Relaxed structures from a DFT study of interstitial O in a stack of monoclinic HfO2(010) between TiN(001) electrodes with 7.5 more O per nm²

They can include metastable forms and reference structures, such as a clean host or a free molecule. Learned potentials proposed many of the starting structures, and made any amorphous part.

A periodic cell (Hf56N60O129Ti60), relaxed in r2SCAN:
305
Lattice="10.59 0 0 3.6134 10.0883 0 0.1705 -0.6816 30.7804" pbc="T T T"
Ti 1.558 4.285 0.009
Ti 3.868 6.003 0.028
Ti 12.742 8.513 0.02
Ti 3.282 1.768 0.149
N 8.269 7.271 0.121
N 10.092 4.863 0.179
N 5.938 5.533 0.211
N 12.42 6.412 0.238
N 10.698 8.931 0.228
N 9.586 0.399 0.319
N 5.289 1.474 0.333
N 1.211 2.2 0.307
N 7.555 3.124 0.311
N 3.576 3.89 0.281
N 4.249 8.009 0.326
N 6.57 9.729 0.332
Ti 10.005 4.761 2.101
Ti 8.313 7.263 2.065
N 7.38 0.952 2.229
Ti 7.681 3.055 2.208
N 8.003 5.184 2.231
Ti 5.962 5.579 2.246
Ti 10.647 8.941 2.217
Ti 9.449 0.532 2.261
Ti 5.329 1.377 2.312
N 3.252 1.785 2.331
Ti 1.16 2.222 2.294
Ti 3.601 3.9 2.346
N 12.08 4.318 2.252
N 3.888 5.987 2.283
Ti 12.393 6.414 2.299
N 10.334 6.848 2.318
N 12.731 8.51 2.296
N 8.625 9.341 2.333
Ti 6.583 9.724 2.304
N 0.914 0.089 2.35
N 9.727 2.648 2.365
N 5.621 3.492 2.355
N 6.281 7.654 2.364
Ti 4.224 8.081 2.35
N 9.42 0.538 4.441
Ti 7.377 0.959 4.428
Ti 3.267 1.792 4.441
Ti 9.717 2.695 4.445
N 3.558 3.899 4.441
Ti 12.043 4.337 4.417
N 10.035 4.747 4.369
N 5.958 5.577 4.439
Ti 3.881 5.99 4.443
N 12.394 6.42 4.44
Ti 10.317 6.825 4.432
N 8.312 7.252 4.435
Ti 12.686 8.511 4.42
N 10.672 8.934 4.42
Ti 0.876 0.12 4.473
N 5.324 1.369 4.454
N 1.19 2.222 4.452
N 7.686 3.067 4.459
Ti 5.656 3.479 4.458
Ti 8.024 5.156 4.451
Ti 6.323 7.652 4.478
N 4.203 8.091 4.451
Ti 8.656 9.315 4.461
N 6.574 9.768 4.464
N 7.989 5.151 6.434
N 3.249 1.815 6.538
Ti 3.564 3.895 6.543
N 10.369 6.85 6.464
Ti 4.131 8.09 6.528
N 12.73 8.502 6.524
N 8.638 9.348 6.514
N 0.89 0.117 6.562
Ti 9.412 0.556 6.626
N 7.371 0.97 6.623
Ti 5.313 1.356 6.635
Ti 1.163 2.301 6.606
N 9.729 2.675 6.553
N 5.629 3.493 6.587
N 12.034 4.341 6.568
Ti 5.98 5.613 6.62
N 3.865 6.001 6.588
Ti 12.348 6.381 6.572
N 6.298 7.674 6.624
Ti 6.607 9.774 6.586
Ti 7.713 3.042 6.675
Ti 10.698 8.957 6.732
Ti 8.426 7.189 7.05
Ti 9.976 4.749 7.148
N 3.589 3.924 8.545
N 9.128 5.975 8.455
N 2.849 -0.189 8.585
N 9.463 0.413 8.576
N 5.206 1.444 8.582
N 1.299 2.177 8.643
N 5.887 5.67 8.602
N 4.148 8.101 8.617
N 10.856 9.005 8.581
Ti 0.901 0.085 8.683
N 7.64 3.089 8.678
N 12.43 6.37 8.688
Ti 5.61 3.49 8.837
Ti 3.874 5.98 8.824
O 7.987 7.981 8.797
Ti 6.098 7.712 8.951
Ti 7.443 0.882 9.084
N 10.348 4.192 9.131
Ti 3.234 1.861 9.167
Ti 12.73 8.436 9.255
Ti 1.754 4.112 9.415
Ti 10.64 6.377 9.639
Ti 8.333 9.691 9.642
Ti 8.206 4.722 9.738
Ti 10.117 2.245 9.926
O 6.324 0.334 10.514
O 0.787 0.422 10.492
O 5.542 3.311 10.615
O 8.581 1.154 10.691
O 2.783 3.088 10.686
O 3.642 0.772 10.759
O 3.873 5.872 10.787
O 11.315 7.814 10.828
O 5.987 7.936 10.819
O 11.882 5.289 10.971
O 6.938 5.469 10.997
O 13.612 8.404 11.005
O 9.364 6.055 11.089
O 8.722 3.569 11.165
O 8.496 8.572 11.188
O 10.977 2.717 11.389
Hf 5.132 4.761 11.923
Hf 4.767 9.148 11.906
Hf 10.232 9.122 12.057
Hf 10.334 4.586 12.172
Hf 12.879 6.834 12.16
Hf 7.616 6.962 12.211
Hf 3.002 1.93 12.359
Hf 8.36 1.998 12.508
O 1.527 0.718 13.075
O 6.822 0.783 13.092
O 4.466 3.241 13.239
O 6.104 5.906 13.275
O 3.496 5.658 13.416
O 11.421 5.835 13.378
O 3.694 8.187 13.416
O 11.681 8.309 13.416
O 6.363 8.363 13.406
O 8.755 5.666 13.55
O 9.044 8.216 13.532
O 9.471 0.735 13.644
O 1.87 3.202 13.561
O 9.748 3.23 13.618
O 7.122 3.258 13.552
O 4.133 0.784 13.674
Hf 5.711 1.938 14.433
Hf 11.086 1.873 14.473
Hf 4.967 6.984 14.526
Hf 10.245 6.924 14.597
Hf 3.094 4.191 14.892
Hf 7.606 9.23 14.89
Hf 12.9 9.199 14.905
Hf 8.37 4.16 14.994
O 0.399 0.171 15.61
O 5.691 0.223 15.606
O 4.763 5.278 15.649
O 10.015 5.271 15.765
O 4.308 2.81 15.948
O 1.666 2.792 16.027
O 6.949 2.807 16.027
O 3.509 7.824 16.033
O 6.168 7.87 15.974
O 11.465 7.867 15.991
O 9.621 2.776 16.081
O 8.804 7.852 16.076
O 8.336 0.221 16.343
O 2.124 5.295 16.283
O 7.399 5.32 16.328
O 3.041 0.222 16.353
Hf 5.742 4.21 17.066
Hf 11.05 4.169 17.098
Hf 4.943 9.239 17.082
Hf 10.224 9.26 17.068
Hf 3.06 1.931 17.485
Hf 8.352 1.924 17.518
Hf 7.531 6.99 17.526
Hf 12.823 6.968 17.513
O 1.35 0.873 18.187
O 6.638 0.868 18.201
O 5.818 5.917 18.223
O 11.141 5.898 18.236
O 4.484 3.317 18.513
O 1.849 3.32 18.629
O 7.135 3.331 18.629
O 9.784 3.322 18.574
O 3.665 8.363 18.556
O 6.317 8.375 18.615
O 8.965 8.379 18.571
O 11.614 8.364 18.614
O 3.184 5.902 18.943
O 8.476 5.911 18.95
O 3.989 0.88 18.972
O 9.29 0.864 18.976
Hf 5.706 1.945 19.654
Hf 11.007 1.93 19.662
Hf 4.883 6.986 19.661
Hf 10.183 6.986 19.657
Hf 3.114 4.2 20.09
Hf 8.41 4.199 20.095
Hf 12.878 9.238 20.095
Hf 7.591 9.251 20.09
O 0.4 0.209 20.774
O 5.689 0.23 20.783
O 4.818 5.281 20.807
O 10.11 5.282 20.813
O 1.684 2.812 21.137
O 6.975 2.819 21.14
O 6.157 7.856 21.124
O 11.451 7.853 21.134
O 4.332 2.816 21.177
O 9.628 2.805 21.186
O 3.513 7.863 21.225
O 8.809 7.87 21.208
O 7.459 5.284 21.528
O 12.762 5.276 21.524
O 3.04 0.218 21.558
O 8.334 0.218 21.557
Hf 5.771 4.216 22.234
Hf 11.059 4.201 22.225
Hf 4.942 9.248 22.255
Hf 10.233 9.256 22.253
Hf 3.066 1.933 22.662
Hf 8.356 1.93 22.673
Hf 7.546 7.006 22.668
Hf 12.839 6.988 22.679
O 1.345 0.872 23.381
O 6.637 0.872 23.403
O 5.895 5.883 23.476
O 11.196 5.865 23.455
O 4.493 3.341 23.683
O 9.782 3.34 23.674
O 6.341 8.39 23.731
O 8.982 8.392 23.738
O 1.833 3.309 23.76
O 7.121 3.311 23.765
O 3.688 8.391 23.779
O 11.63 8.373 23.756
O 3.277 5.915 24.047
O 8.587 5.912 24.012
O 3.994 0.905 24.141
O 9.274 0.88 24.135
Hf 10.975 1.954 24.825
Hf 4.923 7.024 24.842
Hf 10.221 6.998 24.813
Hf 5.682 1.964 24.854
Hf 3.056 4.222 25.16
Hf 8.33 4.258 25.16
Hf 7.549 9.291 25.295
Hf 12.863 9.262 25.312
O 10.834 0.333 26.049
O 5.561 0.318 26.111
O 9.534 2.949 26.217
O 6.154 7.994 26.211
O 1.617 2.8 26.33
O 6.889 2.883 26.327
O 4.297 3.006 26.27
O 4.492 5.549 26.284
O 9.818 5.493 26.259
O 8.839 7.938 26.285
O 11.509 7.876 26.251
O 12.461 5.255 26.385
O 7.193 5.351 26.388
O 3.558 7.969 26.442
O 8.149 0.29 26.679
O 2.885 0.38 26.652
Hf 10.261 9.121 27.325
Hf 4.998 9.285 27.341
Hf 10.974 4.168 27.511
Hf 5.697 4.419 27.578
Hf 8.296 2.081 27.665
Hf 2.795 6.472 27.711
Hf 8.284 6.519 27.722
Hf 3.157 2.121 27.778
O 10.01 2.642 28.602
O 11.647 5.716 28.631
O 4.912 2.827 28.703
O 6.577 5.946 28.686
O 9.936 7.504 28.729
O 9.222 5.062 28.84
O 0.619 0.318 28.924
O 1.915 3.308 28.895
O 7.241 3.428 28.9
O 4.027 5.37 28.883
O 7.656 8.159 28.87
O 12.988 7.945 29.021
O 5.237 8.191 29.036
O 6.294 -0.138 29.097
O 3.287 0.764 29.187
O 8.512 0.809 29.229
Ti 10.238 1.41 30.011
Ti 10.564 6.15 30.121
Ti 6.409 7.07 30.231
Ti 8.854 8.629 30.186
Ti 5.753 2.866 30.447
Ti 8.187 4.37 30.414
Ti 4.811 9.294 30.541
Ti 7.445 0.327 30.682

A periodic cell (Hf56N60O129Ti60), relaxed in r2SCAN:
305
Lattice="10.59 0 0 3.6134 10.0883 0 0.1705 -0.6816 30.7804" pbc="T T T"
Ti 1.572 4.261 0.02
Ti 3.88 5.988 0.037
Ti 12.756 8.501 0.028
N 8.283 7.25 0.142
Ti 3.289 1.744 0.156
N 10.091 4.846 0.201
N 5.949 5.503 0.229
N 12.43 6.391 0.248
N 10.705 8.91 0.24
N 9.585 0.386 0.326
N 5.3 1.452 0.344
N 1.22 2.182 0.311
N 7.568 3.109 0.324
N 3.586 3.87 0.289
N 4.257 7.993 0.33
N 6.581 9.714 0.337
Ti 10.016 4.739 2.119
Ti 8.319 7.242 2.077
N 7.387 0.93 2.242
Ti 7.688 3.035 2.225
Ti 10.653 8.92 2.225
N 0.924 0.067 2.347
Ti 9.449 0.515 2.278
Ti 5.34 1.355 2.327
N 3.262 1.764 2.338
Ti 1.17 2.195 2.302
N 12.089 4.299 2.26
N 8.013 5.164 2.274
Ti 5.976 5.555 2.255
N 3.898 5.966 2.295
Ti 12.4 6.398 2.302
N 10.344 6.824 2.347
N 12.736 8.488 2.304
N 8.635 9.315 2.347
Ti 6.593 9.703 2.311
N 9.733 2.632 2.374
N 5.632 3.469 2.377
Ti 3.611 3.879 2.357
N 6.294 7.628 2.372
Ti 4.238 8.057 2.358
N 9.43 0.515 4.442
Ti 3.278 1.768 4.445
N 1.2 2.198 4.443
Ti 9.718 2.648 4.445
Ti 12.07 4.311 4.416
N 10.047 4.72 4.431
N 12.412 6.4 4.446
Ti 10.346 6.817 4.449
Ti 12.707 8.496 4.428
N 10.68 8.908 4.433
Ti 0.89 0.094 4.465
Ti 7.38 0.93 4.455
N 5.327 1.349 4.471
N 7.691 3.042 4.475
Ti 5.656 3.46 4.484
N 3.571 3.874 4.454
Ti 8.021 5.125 4.479
N 5.966 5.552 4.465
Ti 3.898 5.968 4.456
N 8.321 7.226 4.515
Ti 6.299 7.635 4.489
N 4.207 8.073 4.458
Ti 8.66 9.307 4.472
N 6.58 9.748 4.47
N 12.08 4.317 6.541
N 8.021 5.115 6.515
N 10.387 6.788 6.52
Ti 4.163 8.08 6.537
N 12.732 8.495 6.53
N 8.641 9.333 6.514
N 0.894 0.104 6.566
Ti 9.414 0.513 6.589
Ti 5.314 1.319 6.627
N 3.249 1.791 6.565
Ti 1.189 2.249 6.573
N 9.74 2.635 6.559
N 5.638 3.467 6.618
Ti 3.553 3.884 6.552
N 3.883 5.978 6.615
Ti 12.381 6.393 6.604
N 6.261 7.66 6.629
Ti 6.584 9.764 6.606
N 7.368 0.926 6.67
Ti 7.718 3.037 6.672
Ti 5.981 5.578 6.663
Ti 10.697 8.905 6.747
Ti 8.373 7.218 6.797
Ti 10.064 4.691 6.851
N 9.446 0.458 8.586
N 5.203 1.432 8.605
N 1.204 2.205 8.6
N 3.535 3.922 8.597
N 4.138 8.105 8.629
N 10.83 8.821 8.619
N 6.485 9.819 8.606
N 7.695 3.039 8.707
N 5.927 5.619 8.658
N 12.454 6.448 8.674
N 8.754 6.644 8.683
O 8.029 7.872 8.742
Ti 0.886 0.188 8.776
N 10.142 4.57 8.813
Ti 5.595 3.433 8.872
Ti 3.847 5.903 8.866
Ti 7.425 0.861 9.047
Ti 6.007 7.754 8.965
Ti 3.204 1.891 9.168
Ti 12.807 8.485 9.264
Ti 9.714 2.539 9.521
Ti 12.154 4.036 9.467
Ti 10.63 6.682 9.506
Ti 8.029 4.921 9.678
Ti 8.342 9.757 9.676
O 6.367 0.328 10.511
O 0.969 0.396 10.543
O 8.587 1.259 10.635
O 2.755 3.048 10.701
O 5.556 3.322 10.656
O 3.701 0.789 10.778
O 3.872 5.87 10.82
O 5.997 7.932 10.831
O 10.911 3.053 10.856
O 11.854 5.394 10.903
O 11.334 7.865 10.885
O 9.331 6.138 11.018
O 13.643 8.424 11.021
O 8.627 3.683 11.054
O 6.891 5.521 11.056
O 8.508 8.581 11.164
Hf 10.291 4.674 12.041
Hf 5.128 4.773 11.974
Hf 4.794 9.134 11.957
Hf 12.873 6.83 12.141
Hf 10.228 9.146 12.086
Hf 7.609 7.01 12.235
Hf 3.022 1.924 12.374
Hf 8.336 2.056 12.441
O 1.513 0.754 13.079
O 6.82 0.827 13.071
O 4.458 3.244 13.27
O 6.096 5.939 13.314
O 11.399 5.855 13.329
O 3.487 5.659 13.426
O 3.675 8.192 13.446
O 11.662 8.335 13.436
O 6.354 8.4 13.415
O 1.854 3.215 13.52
O 7.108 3.3 13.523
O 9.76 3.251 13.478
O 8.746 5.701 13.525
O 9.031 8.236 13.536
O 9.435 0.775 13.624
O 4.148 0.781 13.684
Hf 5.722 1.949 14.439
Hf 11.058 1.909 14.451
Hf 10.257 6.938 14.581
Hf 4.942 6.99 14.558
Hf 3.08 4.184 14.886
Hf 7.608 9.243 14.911
Hf 12.897 9.23 14.894
Hf 8.376 4.187 14.952
O 0.399 0.196 15.593
O 5.7 0.23 15.607
O 4.74 5.283 15.666
O 10.023 5.278 15.731
O 1.666 2.808 16.008
O 4.309 2.812 15.953
O 6.956 2.82 16.007
O 9.615 2.795 16.022
O 3.503 7.851 16.048
O 6.164 7.882 15.979
O 11.465 7.878 15.99
O 8.806 7.859 16.075
O 8.338 0.234 16.344
O 7.404 5.325 16.306
O 12.708 5.31 16.271
O 3.041 0.234 16.361
Hf 5.745 4.214 17.062
Hf 11.051 4.185 17.081
Hf 4.934 9.26 17.078
Hf 10.229 9.264 17.072
Hf 3.06 1.945 17.488
Hf 8.355 1.939 17.502
Hf 7.53 6.995 17.522
Hf 12.821 6.98 17.511
O 1.345 0.89 18.18
O 6.643 0.883 18.193
O 5.822 5.921 18.217
O 11.133 5.909 18.224
O 4.486 3.326 18.512
O 9.782 3.326 18.545
O 1.847 3.334 18.621
O 7.137 3.34 18.62
O 3.666 8.375 18.56
O 6.315 8.382 18.611
O 8.965 8.385 18.57
O 11.614 8.373 18.613
O 3.182 5.911 18.94
O 8.476 5.917 18.945
O 3.986 0.889 18.971
O 9.285 0.876 18.971
Hf 5.708 1.95 19.652
Hf 11.002 1.941 19.658
Hf 4.884 6.993 19.657
Hf 10.183 6.992 19.656
Hf 3.115 4.207 20.088
Hf 8.408 4.206 20.091
Hf 12.88 9.248 20.094
Hf 7.59 9.256 20.088
O 0.402 0.219 20.769
O 5.691 0.233 20.777
O 4.82 5.286 20.803
O 10.113 5.284 20.803
O 1.684 2.818 21.132
O 6.976 2.824 21.135
O 6.157 7.861 21.122
O 11.451 7.858 21.131
O 4.332 2.822 21.177
O 9.626 2.812 21.177
O 3.514 7.871 21.224
O 8.809 7.874 21.207
O 7.461 5.287 21.526
O 12.764 5.281 21.524
O 3.042 0.221 21.558
O 8.335 0.223 21.557
Hf 5.77 4.219 22.234
Hf 11.061 4.205 22.224
Hf 4.942 9.252 22.254
Hf 10.233 9.259 22.253
Hf 3.068 1.936 22.663
Hf 8.356 1.934 22.673
Hf 7.546 7.009 22.67
Hf 12.84 6.992 22.68
O 1.345 0.876 23.378
O 6.636 0.876 23.4
O 5.893 5.886 23.473
O 11.193 5.869 23.451
O 4.495 3.342 23.684
O 9.783 3.34 23.67
O 6.34 8.393 23.73
O 8.982 8.393 23.739
O 1.835 3.312 23.76
O 7.121 3.314 23.765
O 3.688 8.392 23.779
O 11.63 8.376 23.755
O 8.582 5.913 24.016
O 3.992 0.907 24.145
O 9.272 0.882 24.138
O 3.274 5.917 24.051
Hf 10.977 1.955 24.826
Hf 4.922 7.025 24.844
Hf 10.219 6.997 24.815
Hf 5.684 1.964 24.857
Hf 3.059 4.22 25.165
Hf 8.332 4.257 25.166
Hf 7.548 9.29 25.299
Hf 12.862 9.261 25.313
O 10.836 0.331 26.048
O 5.564 0.315 26.112
O 9.54 2.947 26.219
O 11.506 7.875 26.249
O 6.151 7.994 26.211
O 1.624 2.796 26.33
O 6.897 2.877 26.328
O 4.302 3.004 26.274
O 4.498 5.547 26.288
O 9.823 5.49 26.262
O 8.837 7.934 26.292
O 7.198 5.346 26.398
O 12.466 5.252 26.391
O 3.555 7.966 26.446
O 8.152 0.283 26.685
O 2.887 0.375 26.659
Hf 10.261 9.116 27.329
Hf 4.996 9.283 27.347
Hf 10.981 4.16 27.516
Hf 5.703 4.415 27.587
Hf 8.305 2.074 27.669
Hf 2.805 6.463 27.719
Hf 8.293 6.51 27.733
Hf 3.165 2.114 27.785
O 10.019 2.632 28.607
O 11.657 5.705 28.639
O 4.921 2.817 28.707
O 6.59 5.93 28.704
O 9.945 7.493 28.737
O 9.233 5.051 28.848
O 0.618 0.31 28.932
O 1.923 3.297 28.901
O 7.249 3.413 28.905
O 4.038 5.358 28.889
O 7.665 8.143 28.886
O 12.994 7.933 29.028
O 5.243 8.186 29.04
O 6.303 -0.151 29.107
O 3.298 0.755 29.191
O 8.517 0.801 29.233
Ti 10.236 1.403 30.026
Ti 10.574 6.136 30.13
Ti 6.414 7.078 30.239
Ti 8.869 8.619 30.203
Ti 8.191 4.352 30.416
Ti 5.757 2.842 30.455
Ti 4.81 9.292 30.551
Ti 7.46 0.312 30.69

A periodic cell (Hf56N60O129Ti60), relaxed in r2SCAN:
305
Lattice="10.59 0 0 3.6134 10.0883 0 0.1705 -0.6816 30.7804" pbc="T T T"
Ti 1.529 4.246 0.015
Ti 3.843 5.967 0.016
Ti 12.707 8.48 0.027
Ti 3.251 1.723 0.144
N 8.245 7.23 0.12
N 10.059 4.823 0.174
N 5.906 5.491 0.208
N 12.389 6.373 0.237
N 10.669 8.895 0.237
N 9.543 0.367 0.326
N 5.256 1.419 0.333
N 1.181 2.161 0.304
N 7.523 3.084 0.314
N 3.55 3.849 0.279
N 4.22 7.971 0.325
N 6.532 9.696 0.329
Ti 9.974 4.718 2.107
Ti 8.279 7.217 2.052
N 7.346 0.91 2.235
Ti 7.646 3.006 2.208
N 12.047 4.273 2.25
N 7.969 5.141 2.231
Ti 5.932 5.534 2.24
Ti 10.617 8.895 2.235
Ti 9.406 0.491 2.265
Ti 5.297 1.33 2.314
N 3.217 1.742 2.326
Ti 1.124 2.172 2.289
Ti 3.563 3.856 2.341
N 3.852 5.942 2.284
Ti 12.361 6.369 2.283
N 10.303 6.801 2.324
N 12.695 8.464 2.3
N 8.59 9.292 2.333
Ti 6.553 9.68 2.301
N 0.878 0.044 2.352
N 9.692 2.6 2.368
N 5.587 3.447 2.353
N 6.254 7.604 2.363
Ti 4.186 8.036 2.352
N 9.383 0.486 4.449
Ti 7.343 0.914 4.44
Ti 3.224 1.746 4.436
N 1.152 2.174 4.44
Ti 9.684 2.653 4.446
N 3.518 3.851 4.443
Ti 12.009 4.303 4.413
N 10.002 4.696 4.354
Ti 7.993 5.097 4.447
N 5.921 5.527 4.435
Ti 3.844 5.942 4.441
N 12.36 6.368 4.443
Ti 10.286 6.768 4.435
N 4.17 8.036 4.443
Ti 12.654 8.442 4.428
N 10.637 8.883 4.438
Ti 0.831 0.064 4.474
N 5.287 1.325 4.451
N 7.649 3.019 4.462
Ti 5.613 3.434 4.456
N 8.283 7.196 4.465
Ti 6.284 7.6 4.477
Ti 8.625 9.271 4.46
N 6.537 9.718 4.455
N 7.97 5.075 6.437
N 0.849 0.042 6.545
N 3.209 1.764 6.524
N 10.343 6.781 6.47
Ti 4.106 8.02 6.505
N 12.68 8.441 6.549
N 8.6 9.307 6.502
Ti 9.346 0.484 6.63
N 7.33 0.917 6.647
Ti 5.274 1.329 6.6
Ti 1.12 2.226 6.595
N 9.686 2.62 6.555
N 5.582 3.449 6.583
Ti 3.509 3.85 6.564
N 11.983 4.281 6.588
Ti 5.94 5.549 6.623
N 3.83 5.944 6.578
N 6.275 7.617 6.621
Ti 6.596 9.707 6.561
Ti 7.681 3.002 6.67
Ti 12.308 6.345 6.67
Ti 10.632 8.906 6.678
Ti 8.389 7.072 6.963
Ti 9.97 4.674 7.235
N 1.245 2.043 8.546
N 9.093 5.906 8.478
Ti 0.869 -0.045 8.605
N 9.4 0.288 8.591
N 5.133 1.442 8.57
N 3.52 3.898 8.557
N 5.837 5.62 8.576
N 4.149 8.025 8.621
N 10.665 8.917 8.643
N 6.438 9.813 8.569
N 7.558 3.046 8.702
N 12.43 6.331 8.673
Ti 5.552 3.443 8.846
Ti 3.899 5.961 8.809
O 8.106 7.985 8.758
Ti 6.109 7.725 8.955
Ti 7.454 0.906 9.11
Ti 3.076 1.886 9.151
N 10.306 3.942 9.221
Ti 12.671 8.339 9.281
Ti 12.207 4.321 9.442
Ti 8.34 9.829 9.548
Ti 9.786 7.324 9.618
Ti 8.211 4.636 9.773
Ti 10.245 2.039 9.948
O 0.808 0.431 10.452
O 6.335 0.441 10.539
O 2.555 2.983 10.64
O 5.439 3.323 10.631
O 3.652 0.748 10.745
O 8.589 1.228 10.679
O 3.9 5.885 10.779
O 11.332 7.86 10.832
O 6.056 8.017 10.81
O 6.9 5.572 10.933
O 13.635 8.396 10.989
O 8.732 8.466 10.986
O 12.005 5.199 11.082
O 9.36 6.104 11.061
O 8.55 3.745 11.34
O 10.673 2.571 11.601
Hf 5.172 4.824 11.92
Hf 4.804 9.184 11.905
Hf 10.339 4.622 12.11
Hf 12.893 6.809 12.134
Hf 10.325 9.22 12.1
Hf 7.65 6.971 12.219
Hf 3.116 1.966 12.341
Hf 8.49 2.085 12.52
O 1.632 0.749 13.042
O 6.936 0.851 13.118
O 4.539 3.29 13.246
O 6.158 5.941 13.284
O 3.542 5.701 13.413
O 11.419 5.873 13.364
O 3.753 8.236 13.416
O 6.426 8.396 13.393
O 11.737 8.357 13.41
O 1.962 3.223 13.525
O 9.088 8.298 13.468
O 4.239 0.81 13.641
O 9.568 0.777 13.643
O 7.2 3.289 13.605
O 8.769 5.749 13.565
O 9.822 3.356 13.703
Hf 11.163 1.922 14.422
Hf 5.789 1.988 14.444
Hf 5.011 7.028 14.527
Hf 10.275 6.974 14.582
Hf 3.142 4.225 14.888
Hf 12.961 9.25 14.904
Hf 7.653 9.283 14.885
Hf 8.418 4.211 15.021
O 0.465 0.224 15.598
O 5.744 0.265 15.606
O 4.8 5.322 15.65
O 10.052 5.348 15.786
O 4.354 2.849 15.948
O 1.711 2.839 16.005
O 3.553 7.871 16.032
O 6.208 7.918 15.97
O 8.835 7.904 16.05
O 11.506 7.908 15.982
O 9.66 2.831 16.113
O 6.991 2.851 16.059
O 3.087 0.271 16.34
O 8.389 0.263 16.345
O 2.165 5.333 16.276
O 7.427 5.373 16.341
Hf 11.087 4.206 17.091
Hf 5.778 4.254 17.073
Hf 4.982 9.283 17.077
Hf 10.273 9.297 17.065
Hf 3.101 1.974 17.48
Hf 8.395 1.966 17.527
Hf 7.57 7.035 17.524
Hf 12.859 7.003 17.507
O 1.391 0.912 18.183
O 6.681 0.898 18.207
O 11.185 5.93 18.242
O 5.858 5.959 18.23
O 4.521 3.352 18.515
O 1.887 3.355 18.622
O 7.17 3.367 18.641
O 9.826 3.36 18.591
O 3.703 8.398 18.553
O 6.354 8.416 18.613
O 9.006 8.409 18.56
O 11.652 8.397 18.613
O 3.221 5.936 18.941
O 4.025 0.913 18.967
O 9.329 0.896 18.982
O 8.51 5.946 18.952
Hf 5.743 1.973 19.653
Hf 11.044 1.959 19.661
Hf 4.916 7.019 19.66
Hf 10.218 7.012 19.654
Hf 3.148 4.232 20.088
Hf 8.445 4.231 20.098
Hf 7.625 9.284 20.088
Hf 12.913 9.267 20.095
O 0.435 0.235 20.774
O 5.721 0.257 20.784
O 4.848 5.31 20.808
O 10.141 5.313 20.82
O 1.717 2.838 21.135
O 7.007 2.841 21.146
O 6.188 7.882 21.124
O 11.482 7.877 21.135
O 4.362 2.844 21.177
O 9.659 2.831 21.192
O 3.542 7.889 21.227
O 8.838 7.898 21.206
O 2.2 5.299 21.525
O 7.485 5.307 21.53
O 3.068 0.242 21.556
O 8.363 0.239 21.558
Hf 5.797 4.236 22.234
Hf 11.086 4.22 22.226
Hf 4.97 9.267 22.255
Hf 10.261 9.273 22.252
Hf 3.093 1.955 22.659
Hf 8.383 1.95 22.673
Hf 7.573 7.028 22.666
Hf 12.865 7.009 22.679
O 1.373 0.889 23.38
O 6.664 0.886 23.404
O 5.919 5.901 23.477
O 11.222 5.881 23.457
O 4.517 3.356 23.685
O 9.807 3.355 23.678
O 6.365 8.406 23.733
O 9.008 8.404 23.739
O 1.856 3.324 23.76
O 7.142 3.324 23.766
O 3.714 8.404 23.782
O 11.653 8.387 23.762
O 8.608 5.925 24.012
O 4.018 0.916 24.138
O 9.298 0.89 24.137
O 3.298 5.93 24.05
Hf 5.703 1.97 24.849
Hf 10.997 1.96 24.822
Hf 4.945 7.033 24.845
Hf 10.242 7.004 24.814
Hf 3.077 4.235 25.16
Hf 8.351 4.27 25.159
Hf 7.57 9.301 25.294
Hf 12.886 9.269 25.314
O 5.585 0.321 26.11
O 10.859 0.338 26.052
O 9.546 2.952 26.218
O 6.177 7.999 26.215
O 1.633 2.802 26.33
O 6.9 2.884 26.328
O 4.311 3.014 26.274
O 9.829 5.498 26.259
O 4.506 5.556 26.287
O 8.854 7.942 26.29
O 11.531 7.872 26.259
O 7.196 5.349 26.383
O 12.469 5.254 26.386
O 3.576 7.978 26.451
O 2.904 0.388 26.643
O 8.163 0.287 26.676
Hf 10.275 9.114 27.326
Hf 5.023 9.289 27.346
Hf 10.98 4.157 27.508
Hf 5.704 4.401 27.568
Hf 8.303 2.076 27.659
Hf 2.795 6.478 27.708
Hf 8.28 6.517 27.72
Hf 3.16 2.123 27.778
O 10.016 2.619 28.601
O 11.641 5.708 28.626
O 4.911 2.809 28.707
O 6.573 5.923 28.687
O 9.924 7.49 28.733
O 9.216 5.045 28.831
O 0.579 0.275 28.93
O 1.906 3.294 28.897
O 7.242 3.409 28.898
O 4.01 5.351 28.88
O 7.639 8.141 28.876
O 12.959 7.93 29.03
O 5.21 8.158 29.031
O 6.28 -0.161 29.101
O 3.246 0.744 29.175
O 8.49 0.795 29.224
Ti 10.21 1.383 30.01
Ti 10.547 6.118 30.113
Ti 6.383 7.048 30.225
Ti 8.843 8.608 30.192
Ti 8.177 4.343 30.405
Ti 5.729 2.834 30.455
Ti 4.769 9.255 30.542
Ti 7.43 0.295 30.68
